Relaxed structures from a DFT study of an adlayer of RhCp on Rh(111)

They can include metastable forms and reference structures, such as a clean host or a free molecule. Learned potentials proposed many of the starting structures, and made any amorphous part.

A slab (C40H40Rh108), relaxed in rev-vdW-DF2 with the first 50 atoms held:
188
Lattice="13.4753 0 0 -6.7377 11.67 0 0 0 25" pbc="T T F"
Rh 0 1.556 6
Rh 2.695 1.556 6
Rh 5.39 1.556 6
Rh 8.085 1.556 6
Rh 10.78 1.556 6
Rh -1.347 3.89 6
Rh 1.348 3.89 6
Rh 4.043 3.89 6
Rh 6.738 3.89 6
Rh 9.433 3.89 6
Rh -2.695 6.224 6
Rh 0 6.224 6
Rh 2.695 6.224 6
Rh 5.39 6.224 6
Rh 8.085 6.224 6
Rh -4.043 8.558 6
Rh -1.347 8.558 6
Rh 1.348 8.558 6
Rh 4.043 8.558 6
Rh 6.738 8.558 6
Rh -5.39 10.892 6
Rh -2.695 10.892 6
Rh 0 10.892 6
Rh 2.695 10.892 6
Rh 5.39 10.892 6
Rh 1.348 0.778 8.2
Rh 4.043 0.778 8.2
Rh 6.738 0.778 8.2
Rh 9.433 0.778 8.2
Rh 12.128 0.778 8.2
Rh 0 3.112 8.2
Rh 2.695 3.112 8.2
Rh 5.39 3.112 8.2
Rh 8.085 3.112 8.2
Rh 10.78 3.112 8.2
Rh -1.347 5.446 8.2
Rh 1.348 5.446 8.2
Rh 4.043 5.446 8.2
Rh 6.738 5.446 8.2
Rh 9.433 5.446 8.2
Rh -2.695 7.78 8.2
Rh 0 7.78 8.2
Rh 2.695 7.78 8.2
Rh 5.39 7.78 8.2
Rh 8.085 7.78 8.2
Rh -4.043 10.114 8.2
Rh -1.347 10.114 8.2
Rh 1.348 10.114 8.2
Rh 4.043 10.114 8.2
Rh 6.738 10.114 8.2
Rh 1.349 2.333 10.337
Rh 12.115 2.352 10.339
Rh 6.739 7.008 10.342
Rh 10.775 0 10.363
Rh 4.041 2.32 10.378
Rh 6.732 2.327 10.369
Rh 9.422 2.331 10.358
Rh -2.697 4.676 10.366
Rh 0.007 4.668 10.382
Rh 2.69 4.66 10.378
Rh 5.394 4.662 10.379
Rh 8.075 4.676 10.371
Rh -4.041 7.015 10.392
Rh -1.337 7.01 10.375
Rh 1.347 7.012 10.356
Rh 4.048 6.992 10.373
Rh -5.383 9.349 10.39
Rh -2.693 9.331 10.399
Rh -0.014 9.328 10.391
Rh 2.692 9.326 10.361
Rh 5.381 9.336 10.366
Rh -6.725 11.658 10.368
Rh -4.043 11.655 10.409
Rh -1.356 11.659 10.39
Rh 1.33 11.667 10.388
Rh -0.069 1.531 12.444
Rh 2.712 1.577 12.531
Rh 10.748 1.563 12.544
Rh -1.352 3.882 12.544
Rh 4.047 3.9 12.529
Rh 9.426 3.89 12.493
Rh -2.698 6.225 12.538
Rh 2.703 6.203 12.54
Rh 8.094 6.226 12.546
Rh 4.04 8.563 12.52
Rh 6.701 8.615 12.517
Rh 2.682 10.879 12.522
Rh 8.09 1.536 12.579
Rh 1.342 3.844 12.588
Rh 6.73 3.874 12.561
Rh 0.064 6.175 12.578
Rh 5.359 6.199 12.589
Rh -1.33 8.503 12.648
Rh -4.043 8.595 12.59
Rh 1.341 8.569 12.573
Rh -2.647 10.865 12.648
Rh 0.044 10.857 12.576
Rh 5.38 10.901 12.557
Rh 5.366 1.561 12.665
Rh -5.399 10.899 12.871
Rh 6.632 7.146 14.542
Rh 1.179 2.011 14.566
C -4.478 8.932 14.622
Rh 12.313 1 14.706
H 7.314 5.136 14.658
Rh -1.205 6.503 14.71
Rh 1.433 7.082 14.7
H 8.661 7.862 14.732
Rh -1.019 11.594 14.746
Rh 6.79 2.201 14.756
H -2.161 3.779 14.773
H 4.22 8.033 14.844
C -5.499 9.999 14.82
Rh 3.183 0.461 14.87
H 6.924 9.7 14.892
H 3.831 10.355 14.954
H 9.407 1.108 15.064
H 9.445 5.762 15.143
H 4.048 2.924 15.168
H 9.347 3.423 15.195
C 7.275 4.262 15.327
C -2.073 4.663 15.41
H -2.407 8.766 15.399
C -3.34 9.319 15.399
H 3.721 5.479 15.499
C 3.387 7.694 15.467
H -0.282 9.192 15.485
C 10.308 0.818 15.601
C -3.062 5.684 15.627
C 4.174 11.194 15.552
C 8.373 3.412 15.668
H 1.817 4.161 15.76
C 3.306 2.521 15.854
C 3.156 6.333 15.861
C -4.964 10.895 15.856
H 1.256 11.353 15.922
H 2.272 9.571 16.015
C 2.037 3.161 16.133
C 6.158 3.868 16.129
H 5.174 4.317 16.117
C 2.4 8.501 16.105
C -0.95 4.952 16.248
C -3.658 10.415 16.228
H -0.061 4.341 16.306
C -0.416 9.905 16.302
C 5.349 11.228 16.366
C 11.1 1.64 16.477
H 6.02 10.396 16.537
C 0.36 11.104 16.492
H -5.592 11.479 16.525
H 5.617 6.191 16.615
C -2.552 6.572 16.609
C 7.935 2.517 16.683
C 6.328 7.01 16.739
H 10.897 2.669 16.758
C 2.07 6.321 16.788
C 3.547 1.55 16.88
C 1.6 7.656 16.923
C 12.188 0.854 16.95
C 6.567 2.807 16.971
C -1.254 6.136 16.987
H -3.093 7.425 17.002
H 4.506 1.091 17.112
H 8.254 5.878 17.087
H -3.108 10.68 17.127
H 8.542 1.756 17.158
C 7.67 6.778 17.249
H 1.693 5.459 17.328
C 5.883 8.25 17.346
H 4.881 8.658 17.258
C 1.573 2.607 17.395
H 0.789 8.014 17.548
C -1.079 9.633 17.52
H -0.509 1.178 17.633
H 5.954 2.316 17.716
H -0.631 6.6 17.744
H -1.761 8.81 17.712
C 2.458 1.642 17.828
H 0.67 2.922 17.917
C 0.149 11.521 17.857
C 8.027 7.856 18.042
C 6.918 8.763 18.107
H 7.368 0.677 18.369
C -0.725 10.623 18.465
H -4.506 7.985 18.575
H 2.362 1.038 18.73
H 6.897 9.69 18.682
H -1.077 10.675 19.495

A slab (C40H40Rh108), relaxed in rev-vdW-DF2 with the first 50 atoms held:
188
Lattice="13.4753 0 0 -6.7377 11.67 0 0 0 25" pbc="T T F"
Rh 0 1.556 6
Rh 2.695 1.556 6
Rh 5.39 1.556 6
Rh 8.085 1.556 6
Rh 10.78 1.556 6
Rh -1.347 3.89 6
Rh 1.348 3.89 6
Rh 4.043 3.89 6
Rh 6.738 3.89 6
Rh 9.433 3.89 6
Rh -2.695 6.224 6
Rh 0 6.224 6
Rh 2.695 6.224 6
Rh 5.39 6.224 6
Rh 8.085 6.224 6
Rh -4.043 8.558 6
Rh -1.347 8.558 6
Rh 1.348 8.558 6
Rh 4.043 8.558 6
Rh 6.738 8.558 6
Rh -5.39 10.892 6
Rh -2.695 10.892 6
Rh 0 10.892 6
Rh 2.695 10.892 6
Rh 5.39 10.892 6
Rh 1.348 0.778 8.2
Rh 4.043 0.778 8.2
Rh 6.738 0.778 8.2
Rh 9.433 0.778 8.2
Rh 12.128 0.778 8.2
Rh 0 3.112 8.2
Rh 2.695 3.112 8.2
Rh 5.39 3.112 8.2
Rh 8.085 3.112 8.2
Rh 10.78 3.112 8.2
Rh -1.347 5.446 8.2
Rh 1.348 5.446 8.2
Rh 4.043 5.446 8.2
Rh 6.738 5.446 8.2
Rh 9.433 5.446 8.2
Rh -2.695 7.78 8.2
Rh 0 7.78 8.2
Rh 2.695 7.78 8.2
Rh 5.39 7.78 8.2
Rh 8.085 7.78 8.2
Rh -4.043 10.114 8.2
Rh -1.347 10.114 8.2
Rh 1.348 10.114 8.2
Rh 4.043 10.114 8.2
Rh 6.738 10.114 8.2
Rh 1.35 2.336 10.346
Rh 1.346 7.017 10.348
Rh 8.082 0.009 10.369
Rh -1.344 2.341 10.379
Rh 4.041 2.329 10.362
Rh 6.734 2.339 10.373
Rh 9.428 2.327 10.393
Rh -2.701 4.679 10.367
Rh -0.001 4.677 10.367
Rh 2.696 4.671 10.361
Rh 5.397 4.669 10.367
Rh 8.079 4.678 10.377
Rh -1.345 7.018 10.382
Rh 4.054 6.994 10.374
Rh 6.743 7.003 10.38
Rh 9.424 7.008 10.395
Rh -5.387 9.334 10.384
Rh -2.695 9.33 10.388
Rh -0.015 9.33 10.394
Rh 2.695 9.331 10.357
Rh 5.393 9.318 10.351
Rh -6.725 11.661 10.373
Rh -4.059 11.663 10.372
Rh -1.356 11.661 10.376
Rh 4.047 11.666 10.352
Rh 2.719 1.562 12.522
Rh -1.353 3.895 12.539
Rh 1.345 3.861 12.521
Rh 4.051 3.894 12.513
Rh 9.414 3.886 12.517
Rh -2.705 6.224 12.531
Rh 2.695 6.205 12.516
Rh 4.043 8.567 12.506
Rh 2.681 10.88 12.518
Rh 5.375 10.858 12.51
Rh 8.068 1.547 12.621
Rh 10.777 1.544 12.554
Rh -0.037 1.576 12.564
Rh 5.393 1.563 12.593
Rh 6.734 3.876 12.561
Rh 0.051 6.188 12.567
Rh 5.387 6.198 12.619
Rh 8.07 6.214 12.641
Rh 6.701 8.528 12.589
Rh -4.011 8.589 12.553
Rh 1.345 8.564 12.562
Rh -2.68 10.9 12.588
Rh 0.04 10.884 12.551
Rh -5.402 10.896 12.726
Rh -1.324 8.521 12.787
H -4.411 8.015 14.642
C -4.155 9.093 14.577
Rh 12.342 0.463 14.667
Rh 1.407 1.154 14.675
H 11.085 3.673 14.699
Rh -1.272 6.385 14.701
Rh 1.345 7.066 14.693
H 4.115 8.038 14.719
H 7.194 9.604 14.75
C -5.275 10.036 14.692
Rh -1.283 10.364 14.694
Rh 3.996 0.824 14.802
Rh 6.653 6.951 14.779
Rh 6.687 1.263 14.87
H 3.033 10.786 14.882
H 8.752 3.356 14.95
H 3.717 5.389 14.988
H 1.669 3.761 15.052
H 9.835 1.774 15.156
H 1.231 10.137 15.174
H 4.257 3.39 15.252
C 3.344 7.574 15.339
H 6.205 3.698 15.392
C -2.155 4.51 15.363
H 9.434 5.708 15.352
C 3.15 6.156 15.507
C -3.075 9.567 15.455
C 3.735 11.341 15.505
C 10.53 1.096 15.627
C 2.088 2.924 15.624
C 3.537 2.717 15.722
C -4.921 11.059 15.691
C -3.045 5.563 15.755
C 8.271 3.134 15.906
C 0.501 10.479 15.9
H -0.05 4.059 15.962
C -3.498 10.844 16.044
C 6.83 3.099 16.064
C -0.922 4.689 16.067
H -2.628 8.809 16.102
C 2.493 8.24 16.265
H 5.031 9.738 16.337
C 4.793 10.791 16.275
H 2.444 9.304 16.45
C 11.594 1.419 16.539
C 2.175 5.967 16.535
H -0.47 8.551 16.471
H -5.603 11.2 16.537
C 7.3 0.102 16.59
H 7.967 5.075 16.595
C 7.388 5.984 16.625
C 7.922 7.303 16.647
H 8.961 7.587 16.603
C -0.4 9.629 16.609
H 8.251 0.634 16.706
C -2.376 6.345 16.742
C 1.501 2.335 16.807
H 5.271 5.262 16.829
C 5.97 6.087 16.76
C 6.848 8.21 16.805
C 12.213 0.2 16.924
C 3.759 1.959 16.924
H 11.862 2.413 16.878
H 1.835 5.013 16.928
C -1.077 5.806 16.938
C 5.651 7.462 16.916
H 6.951 9.286 16.885
C 1.769 7.257 16.983
H 0.462 2.415 17.111
H 4.672 7.862 17.144
H -3.15 11.076 17.051
C 8.861 3.059 17.166
H 4.72 1.662 17.321
H -2.777 7.185 17.302
H 9.921 3.076 17.394
C 6.607 3.086 17.504
H 13.044 0.106 17.619
C 2.525 1.767 17.583
H -0.359 6.153 17.67
H 1.065 7.484 17.778
C -0.839 10.354 17.787
C -0.278 11.604 17.78
H 5.646 3.165 18.001
C 7.826 3.036 18.147
H 6.34 0.693 18.548
H 2.384 1.201 18.504
H -1.513 9.96 18.549
H 7.981 3.006 19.226

A slab (C45H45Rh109), relaxed in rev-vdW-DF2 with the first 50 atoms held:
199
Lattice="13.4753 0 0 -6.7377 11.67 0 0 0 25" pbc="T T F"
Rh 0 1.556 6
Rh 2.695 1.556 6
Rh 5.39 1.556 6
Rh 8.085 1.556 6
Rh 10.78 1.556 6
Rh -1.347 3.89 6
Rh 1.348 3.89 6
Rh 4.043 3.89 6
Rh 6.738 3.89 6
Rh 9.433 3.89 6
Rh -2.695 6.224 6
Rh 0 6.224 6
Rh 2.695 6.224 6
Rh 5.39 6.224 6
Rh 8.085 6.224 6
Rh -4.043 8.558 6
Rh -1.347 8.558 6
Rh 1.348 8.558 6
Rh 4.043 8.558 6
Rh 6.738 8.558 6
Rh -5.39 10.892 6
Rh -2.695 10.892 6
Rh 0 10.892 6
Rh 2.695 10.892 6
Rh 5.39 10.892 6
Rh 1.348 0.778 8.2
Rh 4.043 0.778 8.2
Rh 6.738 0.778 8.2
Rh 9.433 0.778 8.2
Rh 12.128 0.778 8.2
Rh 0 3.112 8.2
Rh 2.695 3.112 8.2
Rh 5.39 3.112 8.2
Rh 8.085 3.112 8.2
Rh 10.78 3.112 8.2
Rh -1.347 5.446 8.2
Rh 1.348 5.446 8.2
Rh 4.043 5.446 8.2
Rh 6.738 5.446 8.2
Rh 9.433 5.446 8.2
Rh -2.695 7.78 8.2
Rh 0 7.78 8.2
Rh 2.695 7.78 8.2
Rh 5.39 7.78 8.2
Rh 8.085 7.78 8.2
Rh -4.043 10.114 8.2
Rh -1.347 10.114 8.2
Rh 1.348 10.114 8.2
Rh 4.043 10.114 8.2
Rh 6.738 10.114 8.2
Rh 6.736 2.342 10.348
Rh -1.34 7 10.344
Rh 1.352 2.329 10.358
Rh 4.037 2.329 10.374
Rh 9.433 2.332 10.36
Rh 12.124 2.332 10.361
Rh -0.005 4.647 10.38
Rh -2.687 4.657 10.369
Rh 2.695 4.667 10.396
Rh 5.391 4.668 10.37
Rh 8.087 4.674 10.379
Rh 1.341 7.003 10.372
Rh 4.034 7.002 10.382
Rh 6.736 7.001 10.354
Rh 9.433 6.988 10.368
Rh -5.386 9.328 10.369
Rh -2.689 9.339 10.368
Rh 0.007 9.341 10.393
Rh 2.697 9.34 10.363
Rh 5.388 9.337 10.362
Rh 6.747 11.649 10.399
Rh -4.041 11.662 10.408
Rh -1.36 11.661 10.407
Rh 1.353 11.663 10.396
Rh 4.042 11.657 10.385
Rh -0.005 1.53 12.511
Rh 10.764 1.543 12.497
Rh 8.041 1.555 12.548
Rh 1.335 3.862 12.54
Rh 6.754 3.912 12.521
Rh -2.7 6.219 12.504
Rh -4.04 8.52 12.508
Rh 4.033 8.522 12.491
Rh -1.307 8.553 12.539
Rh 6.738 8.571 12.533
Rh 2.693 1.573 12.564
Rh 5.376 1.575 12.59
Rh 4.043 3.906 12.6
Rh 9.432 3.889 12.568
Rh -0.012 6.176 12.578
Rh 2.661 6.218 12.579
Rh 5.358 6.212 12.583
Rh 8.08 6.221 12.588
Rh 1.317 8.571 12.585
Rh 0.011 10.889 12.612
Rh -1.359 3.823 12.691
Rh 5.368 10.831 12.682
Rh -5.39 10.877 12.704
Rh -2.651 10.872 12.738
Rh 2.682 10.884 12.748
C -3.643 9.617 14.336
H -3.515 8.478 14.363
C 9.944 4.135 14.583
Rh -1.557 7.03 14.607
Rh 6.724 7.239 14.638
H 5.076 8.933 14.571
C 4.753 10.007 14.556
Rh 6.697 0.908 14.704
Rh 12.132 1.143 14.681
Rh 1.325 1.21 14.697
Rh 9.44 1.151 14.701
Rh 5.735 3.268 14.687
C -2.063 3.925 14.731
H 9.597 5.171 14.732
Rh 0.96 7.154 14.74
C -4.898 10.228 14.747
H 2.597 9.459 14.801
C 3.311 10.287 14.8
Rh 3.891 1.549 14.874
H -1.43 4.835 14.874
H 7.736 9.548 14.926
C -2.533 10.378 14.869
H -1.546 9.942 15.037
H 7.453 5.058 15.107
H 4.801 5.558 15.109
H 2.584 4.89 15.226
H 3.801 7.304 15.31
C 9.283 3.14 15.444
C 5.52 10.848 15.497
C 11.602 2.866 15.749
H 8.242 3.225 15.723
H 0.926 3.431 15.709
C -4.564 11.276 15.719
C 2.217 5.76 15.762
C 2.865 7.049 15.796
H -3.66 7.126 15.817
H 6.523 10.595 15.816
C -3.083 11.383 15.784
C 6.767 4.807 15.932
C 3.241 11.232 15.925
C 5.353 5.137 15.954
C 10.264 2.486 16.235
C 1.444 2.653 16.272
H 3.514 3.547 16.259
C 4.608 11.542 16.336
C -2.735 7.03 16.42
H 0.489 10.039 16.413
C 2.898 2.687 16.521
H -1.074 3.017 16.479
C 1.014 5.857 16.535
H 8.018 1.005 16.555
C 2.062 7.92 16.587
H 0.284 5.078 16.731
H 2.457 11.135 16.683
H -5.106 11.308 16.665
C 7.01 0.599 16.79
C 6.878 7.794 16.757
H 2.291 8.948 16.844
H -2.59 11.503 16.756
H 10.59 4.815 16.906
H 7.237 6.768 16.948
C 0.907 7.202 17.004
H -2.381 9.178 17.08
C 0.164 10.839 17.076
H 10.085 2.06 17.225
C -2.618 5.812 17.23
H 4.66 7.565 17.211
H -4.604 8.793 17.174
H 11.599 0.278 17.316
C 7.165 4.592 17.293
C 4.936 5.091 17.315
C -2.387 8.123 17.334
C 5.571 8.128 17.35
C 7.797 8.791 17.324
C 0.868 1.954 17.381
H -0.188 1.756 17.542
H 8.169 4.343 17.63
H 0.077 7.598 17.584
H 3.928 5.269 17.684
C 3.109 2.029 17.774
C 6.386 1.281 17.921
H 6.355 2.359 18.04
C 6.046 4.773 18.114
H 4.079 1.903 18.242
C 5.717 9.203 18.188
C 7.106 9.61 18.179
C 1.894 1.557 18.263
C -0.477 10.696 18.286
C -2.204 6.153 18.493
C -2.065 7.588 18.559
C 5.959 0.333 18.817
H 4.927 9.651 18.792
H -0.704 9.756 18.778
H -5.94 10.405 18.789
H 1.754 0.982 19.177
H 6.03 4.659 19.197
H -2.033 5.464 19.32
H -1.769 8.14 19.45
H 5.487 0.522 19.782

A slab (C45H45Rh109), relaxed in rev-vdW-DF2 with the first 50 atoms held:
199
Lattice="13.4753 0 0 -6.7377 11.67 0 0 0 25" pbc="T T F"
Rh 0 1.556 6
Rh 2.695 1.556 6
Rh 5.39 1.556 6
Rh 8.085 1.556 6
Rh 10.78 1.556 6
Rh -1.347 3.89 6
Rh 1.348 3.89 6
Rh 4.043 3.89 6
Rh 6.738 3.89 6
Rh 9.433 3.89 6
Rh -2.695 6.224 6
Rh 0 6.224 6
Rh 2.695 6.224 6
Rh 5.39 6.224 6
Rh 8.085 6.224 6
Rh -4.043 8.558 6
Rh -1.347 8.558 6
Rh 1.348 8.558 6
Rh 4.043 8.558 6
Rh 6.738 8.558 6
Rh -5.39 10.892 6
Rh -2.695 10.892 6
Rh 0 10.892 6
Rh 2.695 10.892 6
Rh 5.39 10.892 6
Rh 1.348 0.778 8.2
Rh 4.043 0.778 8.2
Rh 6.738 0.778 8.2
Rh 9.433 0.778 8.2
Rh 12.128 0.778 8.2
Rh 0 3.112 8.2
Rh 2.695 3.112 8.2
Rh 5.39 3.112 8.2
Rh 8.085 3.112 8.2
Rh 10.78 3.112 8.2
Rh -1.347 5.446 8.2
Rh 1.348 5.446 8.2
Rh 4.043 5.446 8.2
Rh 6.738 5.446 8.2
Rh 9.433 5.446 8.2
Rh -2.695 7.78 8.2
Rh 0 7.78 8.2
Rh 2.695 7.78 8.2
Rh 5.39 7.78 8.2
Rh 8.085 7.78 8.2
Rh -4.043 10.114 8.2
Rh -1.347 10.114 8.2
Rh 1.348 10.114 8.2
Rh 4.043 10.114 8.2
Rh 6.738 10.114 8.2
Rh 1.359 2.333 10.344
Rh 6.731 2.345 10.348
Rh 12.118 2.33 10.338
Rh 4.042 2.331 10.377
Rh 9.416 2.336 10.36
Rh 0.003 4.658 10.37
Rh 2.709 4.672 10.384
Rh 5.399 4.675 10.373
Rh 8.091 4.672 10.388
Rh 10.782 4.66 10.367
Rh -1.34 7.001 10.35
Rh 1.342 7.008 10.37
Rh 4.042 7.011 10.382
Rh 6.738 7.006 10.351
Rh 9.433 6.993 10.364
Rh -5.383 9.328 10.369
Rh -2.686 9.341 10.37
Rh 0.001 9.339 10.404
Rh 2.696 9.338 10.366
Rh 5.392 9.338 10.368
Rh 6.746 11.647 10.399
Rh -4.04 11.665 10.407
Rh -1.359 11.663 10.405
Rh 1.352 11.658 10.408
Rh 4.039 11.656 10.385
Rh 0.009 1.557 12.481
Rh 10.726 1.555 12.463
Rh -1.321 3.857 12.546
Rh 1.357 3.881 12.533
Rh 6.765 3.909 12.523
Rh -2.73 6.198 12.498
Rh 2.676 6.215 12.548
Rh -4.033 8.523 12.507
Rh 4.031 8.542 12.545
Rh 6.738 8.575 12.53
Rh 8.039 1.549 12.559
Rh 2.691 1.577 12.563
Rh 5.377 1.568 12.61
Rh 4.058 3.904 12.601
Rh 9.473 3.878 12.638
Rh -0.006 6.194 12.596
Rh 5.36 6.221 12.575
Rh 8.087 6.219 12.588
Rh -1.304 8.535 12.574
Rh 1.311 8.558 12.577
Rh -0.003 10.89 12.626
Rh -5.397 10.89 12.7
Rh -2.66 10.878 12.716
Rh 2.671 10.886 12.722
Rh 5.421 10.93 12.678
C -3.659 9.639 14.313
H -3.461 8.503 14.369
H 4.055 8.612 14.434
C 4.02 9.758 14.368
Rh 12.05 1.383 14.625
C 10.194 3.912 14.646
Rh -1.802 6.895 14.638
Rh 6.717 7.202 14.613
Rh 6.689 0.874 14.727
Rh 1.296 1.29 14.688
Rh 5.779 3.252 14.697
H 10.067 5.011 14.742
C -4.938 10.218 14.7
Rh 9.397 1.103 14.764
Rh 0.64 7.383 14.819
C 5.245 10.425 14.82
Rh 3.866 1.593 14.898
H 7.753 9.491 14.928
C -2.587 10.439 14.856
H -1.068 4.177 14.994
H 6.139 9.826 14.953
H -1.592 10.032 15.04
C 2.893 10.398 15.031
C -1.91 3.478 15.091
H 1.679 4.84 15.108
H 7.42 5.132 15.116
H 4.738 5.505 15.082
H 1.927 9.907 15.133
H 3.48 6.852 15.182
C 9.27 3.1 15.451
H 8.217 3.332 15.533
C 1.6 5.732 15.72
C 2.546 6.822 15.729
C -4.665 11.291 15.665
H 3.137 3.841 15.782
H -3.998 7.098 15.81
C -3.184 11.417 15.769
C 6.723 4.844 15.926
C 5.292 5.088 15.927
C 4.896 11.396 15.851
C 3.429 11.309 16.029
H 0.578 3.322 16.123
C 11.429 2.601 16.236
C 2.782 2.932 16.253
H 8.045 0.255 16.401
C 9.989 2.351 16.428
C 1.354 2.607 16.396
C -3.061 6.981 16.387
C 0.525 6.073 16.605
C 2.032 7.834 16.591
H -5.239 11.275 16.591
C 6.762 7.804 16.717
H -0.295 9.792 16.718
H 5.549 11.505 16.722
C 7.006 0.307 16.78
H 2.516 8.771 16.845
H -2.72 11.501 16.756
H -0.345 5.47 16.856
H 4.533 7.457 16.95
H -2.575 9.132 16.942
H 10.225 4.79 16.952
H 7.157 6.806 16.973
H 2.998 11.369 17.034
H -1.336 2.555 17.065
C 0.787 7.384 17.109
C -2.931 5.787 17.226
C -2.588 8.086 17.228
C 5.388 8.082 17.159
C 3.477 2.273 17.307
C 7.106 4.638 17.295
C 4.857 5.027 17.281
H -4.824 8.925 17.281
C 7.567 8.871 17.328
C -0.327 10.738 17.254
H 9.566 1.986 17.367
H 4.535 2.373 17.536
C 1.257 1.822 17.606
H 8.116 4.433 17.644
H 3.834 5.157 17.629
C 6.781 1.293 17.832
H 7.137 2.318 17.81
H 0.144 7.932 17.79
H 0.327 1.433 18.023
C 5.391 9.192 17.965
C 2.526 1.584 18.111
C 5.968 4.758 18.098
C 6.751 9.676 18.079
C -2.399 6.15 18.44
C -2.186 7.576 18.441
H 4.524 9.619 18.472
C -0.911 10.984 18.478
H 7.073 10.511 18.702
C 6.063 0.694 18.838
H 2.769 0.958 18.97
H -1.451 10.267 19.094
H 5.938 4.629 19.18
H -2.185 5.48 19.273
H -1.778 8.142 19.277
H 5.732 1.168 19.762
